Relaxed structures from a DFT study of one Mn atom on free-standing monolayer 1T-PtSe2 with one Se vacancy in the upper face

They can include metastable forms and reference structures, such as a clean host or a free molecule. Learned potentials proposed many of the starting structures, and made any amorphous part.

A slab (MnPt16Se31, net moment 3 μB), relaxed in r2SCAN+rVV10:
48
Lattice="14.737 0 0 -7.3685 12.7626 0 0 0 17" pbc="T T F"
Mn -0.001 0.034 6.523
Se -0.001 2.203 7.637
Se -5.483 11.695 7.634
Se 5.48 11.695 7.634
Se 3.841 2.255 7.673
Se 10.893 2.255 7.673
Se 7.367 8.441 7.737
Se 7.367 2.175 7.795
Se -1.842 5.363 7.805
Se 1.84 5.362 7.806
Se 5.531 5.354 7.799
Se 9.203 5.354 7.8
Se -3.67 8.528 7.807
Se -0.001 8.535 7.806
Se 3.668 8.528 7.807
Se -1.824 11.723 7.798
Se 1.822 11.723 7.797
Pt 1.835 1.073 8.926
Pt 12.9 1.073 8.925
Pt 7.367 10.671 8.934
Pt 5.525 1.104 9.102
Pt 9.21 1.104 9.102
Pt -0.001 4.304 9.123
Pt 3.678 4.271 9.113
Pt 7.367 4.293 9.13
Pt 11.057 4.271 9.113
Pt -1.84 7.473 9.141
Pt 1.838 7.473 9.141
Pt 5.534 7.494 9.125
Pt 9.201 7.494 9.125
Pt -3.656 10.656 9.118
Pt -0.001 10.663 9.135
Pt 3.653 10.656 9.118
Se 3.589 0.067 10.354
Se 11.145 0.067 10.354
Se 1.823 3.109 10.358
Se 12.911 3.109 10.357
Se 5.521 3.219 10.444
Se 9.214 3.218 10.444
Se -5.595 9.689 10.38
Se 5.592 9.689 10.38
Se 7.368 0.034 10.452
Se -3.69 6.407 10.456
Se -0.001 6.428 10.477
Se 3.688 6.407 10.456
Se 7.367 6.425 10.457
Se -1.82 9.591 10.476
Se 1.817 9.591 10.475

A slab (MnPt16Se31, net moment 3 μB), relaxed in r2SCAN+rVV10:
48
Lattice="14.737 0 0 -7.3685 12.7626 0 0 0 17" pbc="T T F"
Mn 14.734 0.001 6.522
Se 0.008 2.186 7.634
Se -5.474 11.68 7.634
Se 5.487 11.679 7.637
Se 3.769 2.178 7.738
Se 10.889 2.218 7.675
Se 7.363 8.325 7.675
Se 7.36 2.131 7.801
Se -1.847 5.339 7.799
Se 1.844 5.339 7.807
Se 5.524 5.312 7.801
Se 9.195 5.311 7.796
Se -3.67 8.497 7.799
Se 0.004 8.513 7.806
Se 3.671 8.505 7.806
Se -1.825 11.693 7.807
Se 1.83 11.693 7.806
Pt 1.837 1.063 8.935
Pt 12.917 1.071 8.926
Pt 7.384 10.654 8.926
Pt 5.506 1.064 9.126
Pt 9.224 1.068 9.115
Pt 3.672 4.24 9.126
Pt -0.007 4.287 9.12
Pt 7.361 4.252 9.131
Pt 11.044 4.251 9.103
Pt -1.84 7.448 9.136
Pt 9.201 7.442 9.103
Pt 1.843 7.451 9.141
Pt 5.535 7.458 9.115
Pt -3.661 10.617 9.12
Pt 0.004 10.636 9.141
Pt 3.667 10.628 9.124
Se 3.575 0.017 10.381
Se 11.159 0.043 10.358
Se 1.8 3.091 10.382
Se 12.91 3.093 10.355
Se 9.215 3.19 10.445
Se 7.368 6.389 10.445
Se 5.615 9.646 10.358
Se 9.132 9.638 10.355
Se 7.369 0.008 10.457
Se 5.514 3.186 10.458
Se -0.002 6.41 10.476
Se 3.69 6.382 10.457
Se 11.049 6.382 10.453
Se -1.82 9.56 10.476
Se 1.827 9.566 10.478

A slab (MnPt16Se31, net moment 3 μB), relaxed in r2SCAN+rVV10:
48
Lattice="14.737 0 0 -7.3685 12.7626 0 0 0 17" pbc="T T F"
Se 0.152 2.277 6.922
Se 5.473 11.492 6.921
Se 3.843 2.197 6.988
Se 1.877 5.3 7.028
Se 7.387 8.336 6.988
Se 3.717 8.487 7.028
Se -5.529 11.701 7.01
Se 5.599 5.276 7.082
Se -3.686 8.502 7.091
Se -0.007 8.513 7.075
Se -1.838 11.704 7.091
Se 7.458 2.122 7.199
Se 9.259 5.243 7.199
Se -1.874 5.318 7.172
Se 1.826 11.727 7.171
Se 11.272 2.001 7.706
Mn 14.031 0.407 8.294
Pt 1.889 1.085 8.272
Pt 7.373 10.584 8.272
Pt 5.523 1.061 8.429
Pt 3.707 4.237 8.39
Pt 0.047 4.303 8.411
Pt 1.861 7.434 8.357
Pt 5.552 7.434 8.39
Pt 9.211 7.449 8.429
Pt -1.843 7.467 8.438
Pt -3.703 10.647 8.386
Pt -0.02 10.625 8.438
Pt 3.665 10.57 8.411
Pt 7.388 4.243 8.505
Pt 9.184 1.009 8.632
Pt 11.087 4.304 8.632
Se 3.602 0.018 9.678
Se 1.863 3.149 9.679
Se 0.044 6.425 9.735
Se 3.689 6.379 9.703
Se 1.827 9.512 9.735
Se 5.573 9.575 9.679
Se 9.153 9.634 9.678
Pt 12.262 1.429 9.813
Se 5.51 3.181 9.775
Se 7.368 6.401 9.775
Se -3.691 6.489 9.819
Se -1.872 9.59 9.75
Se -0.097 12.715 9.819
Se 9.187 3.204 9.944
Se -1.659 3.631 10.079
Se 3.395 12.384 10.078

A slab (MnPt16Se31, net moment 3 μB), relaxed in r2SCAN+rVV10:
48
Lattice="14.737 0 0 -7.3685 12.7626 0 0 0 17" pbc="T T F"
Se 0.184 2.294 6.816
Se 5.474 11.454 6.813
Se -5.535 11.704 6.926
Se 3.757 2.169 6.986
Se 10.993 2.162 7.024
Se 1.855 5.318 7.028
Se 5.557 5.3 7.044
Se 7.369 8.425 6.986
Se -3.685 8.499 7.021
Se 0 8.509 7.049
Se 3.69 8.497 7.028
Se -1.834 11.704 7.021
Se 7.419 2.12 7.078
Se -1.847 5.321 7.066
Se 9.242 5.278 7.078
Se 1.837 11.702 7.066
Mn 13.087 0.951 7.735
Pt 1.842 1.065 8.196
Pt 7.368 10.635 8.195
Pt -3.703 10.647 8.305
Pt 9.227 1.038 8.437
Pt 5.514 1.065 8.357
Pt 3.687 4.236 8.359
Pt 7.387 4.244 8.398
Pt 0.012 4.267 8.362
Pt 11.083 4.254 8.438
Pt 1.85 7.441 8.361
Pt -1.849 7.454 8.374
Pt 5.543 7.451 8.359
Pt 9.203 7.455 8.357
Pt -0.011 10.637 8.373
Pt 3.68 10.619 8.361
Se 3.586 0.01 9.611
Se 1.825 3.118 9.639
Se 5.581 9.623 9.638
Se 9.153 9.653 9.611
Se 5.524 3.182 9.703
Se 9.234 3.177 9.75
Se -3.697 6.414 9.711
Se 0 6.391 9.709
Se 3.694 6.376 9.681
Se 7.375 6.388 9.703
Se -1.874 9.591 9.683
Se 1.835 9.568 9.709
Se -0.034 12.758 9.71
Se -1.779 3.489 9.938
Se 3.459 12.559 9.937
Pt 12.731 1.159 10.187

A slab (MnPt16Se31, net moment 1 μB), relaxed in r2SCAN+rVV10:
48
Lattice="14.737 0 0 -7.3685 12.7626 0 0 0 17" pbc="T T F"
Se -0.045 2.16 7.108
Se 10.968 2.176 7.112
Se 5.475 11.721 7.108
Se 7.334 2.141 7.248
Se 3.696 2.164 7.203
Se -1.885 5.34 7.209
Se 1.805 5.333 7.218
Se 5.491 5.338 7.243
Se 9.181 5.34 7.248
Se -3.727 8.525 7.226
Se -0.039 8.531 7.219
Se 3.652 8.533 7.217
Se 7.342 8.48 7.203
Se -5.568 11.723 7.152
Se -1.878 11.728 7.226
Se 1.802 11.725 7.209
Pt 1.772 1.089 8.438
Mn 12.816 1.109 8.401
Pt 7.311 10.682 8.438
Pt 9.205 1.084 8.54
Pt 11.032 4.249 8.54
Pt -0.046 4.257 8.511
Pt -1.88 7.463 8.543
Pt 1.808 7.465 8.541
Pt -3.738 10.666 8.521
Pt -0.035 10.659 8.543
Pt 3.658 10.674 8.51
Pt 5.486 1.079 8.571
Pt 3.639 4.264 8.558
Pt 7.334 4.274 8.563
Pt 5.495 7.479 8.557
Pt 9.177 7.472 8.571
Se 3.569 0.032 9.834
Se 11.119 0.029 9.848
Pt 14.534 0.116 9.769
Se 12.902 3.119 9.848
Se 1.763 3.159 9.832
Se 5.515 9.656 9.832
Se 9.125 9.656 9.834
Se 7.361 0.02 9.878
Se 5.485 3.211 9.892
Se 9.193 3.201 9.874
Se -0.038 6.379 9.858
Se 3.644 6.405 9.876
Se 7.33 6.406 9.892
Se 11.031 6.378 9.878
Se -1.891 9.6 9.867
Se 1.825 9.606 9.857

A slab (MnPt16Se31, net moment 3 μB), relaxed in r2SCAN+rVV10:
48
Lattice="14.737 0 0 -7.3685 12.7626 0 0 0 17" pbc="T T F"
Se 0.452 2.37 6.899
Se 10.461 2.384 6.906
Se -1.863 5.328 7.25
Mn 12.823 2.447 7.333
Se 1.894 5.387 7.347
Se 3.762 2.141 7.387
Se 7.242 2.124 7.43
Se 5.525 5.332 7.414
Se 9.157 5.358 7.418
Se -3.713 8.509 7.42
Se -0.006 8.523 7.391
Se 3.697 8.532 7.428
Se 7.386 8.456 7.449
Se -5.568 11.676 7.383
Se -1.871 11.723 7.433
Se 1.829 11.684 7.371
Se 5.587 11.716 7.463
Pt 1.729 1.051 8.591
Pt 9.187 1.08 8.629
Pt 11.016 4.234 8.605
Pt 0.046 4.287 8.565
Pt 3.661 4.244 8.721
Pt 7.335 4.259 8.746
Pt -1.849 7.437 8.694
Pt 1.847 7.465 8.725
Pt -3.717 10.644 8.729
Pt -0.011 10.641 8.724
Pt 7.369 10.611 8.685
Pt 3.684 10.661 8.722
Pt 5.478 1.056 8.807
Pt 9.207 7.438 8.783
Pt 5.528 7.467 8.764
Pt 13.383 0.707 9.063
Se 11.171 0.102 9.891
Se -1.699 3.076 9.946
Se 1.771 3.158 9.944
Se 3.498 0.013 10.038
Se 9.225 3.181 9.988
Se -0.014 6.337 9.995
Se 11.099 6.296 10.034
Se -1.855 9.555 10.04
Se 5.489 3.204 10.091
Se 3.669 6.381 10.053
Se 7.356 6.374 10.101
Se -5.544 9.615 10.091
Se 1.837 9.606 10.059
Se 5.532 9.622 10.076
Se 0.051 12.757 10.07

A slab (MnPt16Se31, net moment 1 μB), relaxed in r2SCAN+rVV10:
48
Lattice="14.737 0 0 -7.3685 12.7626 0 0 0 17" pbc="T T F"
Se 3.807 2.237 7.129
Se 10.926 2.237 7.129
Se 7.366 8.403 7.126
Se -0.002 2.161 7.176
Se 7.366 2.167 7.224
Se -1.85 5.354 7.206
Se 1.845 5.354 7.206
Se 5.525 5.356 7.222
Se 9.208 5.356 7.222
Se -3.691 8.544 7.206
Se -0.002 8.547 7.202
Se 3.687 8.544 7.205
Se -5.533 11.741 7.175
Se -1.843 11.744 7.206
Se 1.839 11.744 7.206
Se 5.529 11.741 7.175
Pt 1.85 1.108 8.468
Pt 5.523 1.106 8.541
Pt 9.21 1.106 8.541
Pt 12.883 1.108 8.468
Pt -0.002 4.289 8.517
Pt 3.684 4.29 8.54
Pt 7.366 4.293 8.543
Pt 11.049 4.29 8.54
Pt -1.845 7.483 8.53
Pt 1.841 7.483 8.53
Pt 5.528 7.484 8.538
Pt 9.205 7.484 8.538
Pt -3.69 10.677 8.516
Pt -0.002 10.676 8.531
Pt 3.686 10.677 8.516
Pt 7.366 10.662 8.466
Mn -0.002 0.037 9.699
Se 3.641 0.041 9.839
Se 11.092 0.041 9.839
Se -1.826 3.193 9.839
Se 1.822 3.193 9.839
Se -5.551 9.645 9.838
Se 5.547 9.645 9.838
Se 7.366 0.03 9.874
Se 5.522 3.229 9.872
Se 9.21 3.229 9.872
Se -3.679 6.425 9.873
Se -0.002 6.414 9.852
Se 3.675 6.425 9.873
Se 7.366 6.423 9.87
Se -1.85 9.614 9.852
Se 1.846 9.614 9.852

A slab (MnPt16Se31, net moment 3 μB), relaxed in r2SCAN+rVV10:
48
Lattice="14.737 0 0 -7.3685 12.7626 0 0 0 17" pbc="T T F"
Se 10.372 2.598 6.838
Mn 11.313 0.427 7.065
Se 5.707 11.52 7.242
Se 1.826 11.685 7.225
Se 0.087 2.073 7.389
Se 7.218 2.181 7.409
Se -1.831 5.324 7.374
Se 1.853 5.301 7.43
Se 9.124 5.429 7.443
Se 0.004 8.495 7.411
Se 3.713 8.474 7.4
Se 3.75 2.143 7.456
Se 5.506 5.335 7.455
Se 7.415 8.396 7.458
Se -3.693 8.496 7.489
Se -5.476 11.674 7.494
Se -1.852 11.706 7.467
Pt 9.135 1.123 8.577
Pt 11.018 4.261 8.622
Pt 3.723 10.63 8.63
Pt 13.158 0.928 8.721
Pt 1.872 1.027 8.735
Pt -0.002 4.221 8.703
Pt 1.858 7.434 8.736
Pt 0.022 10.63 8.724
Pt 5.507 1.06 8.82
Pt 3.659 4.231 8.792
Pt 7.327 4.284 8.774
Pt -1.821 7.422 8.756
Pt 5.538 7.474 8.796
Pt -3.652 10.617 8.821
Pt 7.452 10.631 8.765
Pt 9.223 7.455 8.864
Se 11.145 0.047 9.89
Se 12.878 3.037 9.876
Se 9.208 3.172 9.978
Se 1.909 9.604 10.009
Se 7.453 0 10.052
Se 1.791 3.132 10.077
Se 5.511 3.197 10.131
Se -3.623 6.293 10.091
Se 0.017 6.347 10.058
Se 3.677 6.386 10.092
Se -1.762 9.557 10.09
Se 5.531 9.648 10.054
Se 7.353 6.386 10.152
Se -5.524 9.632 10.162
Se -3.721 12.735 10.156

A slab (MnPt16Se31, net moment 3 μB), relaxed in r2SCAN+rVV10:
48
Lattice="14.737 0 0 -7.3685 12.7626 0 0 0 17" pbc="T T F"
Se -0.008 2.073 6.943
Se -5.127 11.722 6.894
Se 5.112 11.723 6.894
Se 3.784 2.154 7.018
Se 10.937 2.154 7.018
Se 7.36 2.18 7.103
Se -1.856 5.308 7.068
Se 1.84 5.307 7.067
Se 5.551 5.409 7.125
Se 9.169 5.41 7.125
Se 7.36 8.598 7.107
Se -1.806 11.698 7.121
Se 1.79 11.698 7.121
Se -3.659 8.509 7.171
Se -0.008 8.487 7.158
Se 3.642 8.509 7.171
Pt 7.361 11.106 7.227
Pt 1.87 1.03 8.199
Pt 12.85 1.03 8.2
Pt -0.008 4.197 8.34
Pt 5.524 1.078 8.426
Pt 9.197 1.078 8.426
Pt 3.679 4.235 8.388
Pt 11.042 4.235 8.388
Pt 7.36 4.3 8.453
Pt -1.837 7.4 8.47
Pt 1.821 7.4 8.469
Pt 5.49 7.502 8.517
Pt 9.23 7.503 8.517
Pt -3.58 10.627 8.494
Pt -0.008 10.614 8.481
Pt 3.565 10.627 8.492
Mn 7.361 10.012 9.463
Se 1.803 3.074 9.63
Se 12.917 3.075 9.63
Se 3.635 0.037 9.713
Se 11.085 0.036 9.712
Se 5.515 3.205 9.749
Se 9.206 3.206 9.749
Se 7.361 0.011 9.774
Se -0.008 6.28 9.752
Se 3.67 6.32 9.762
Se 11.05 6.321 9.762
Se 7.36 6.425 9.817
Se -1.793 9.517 9.842
Se 1.777 9.517 9.841
Se -5.12 9.443 10.106
Se 5.104 9.444 10.105
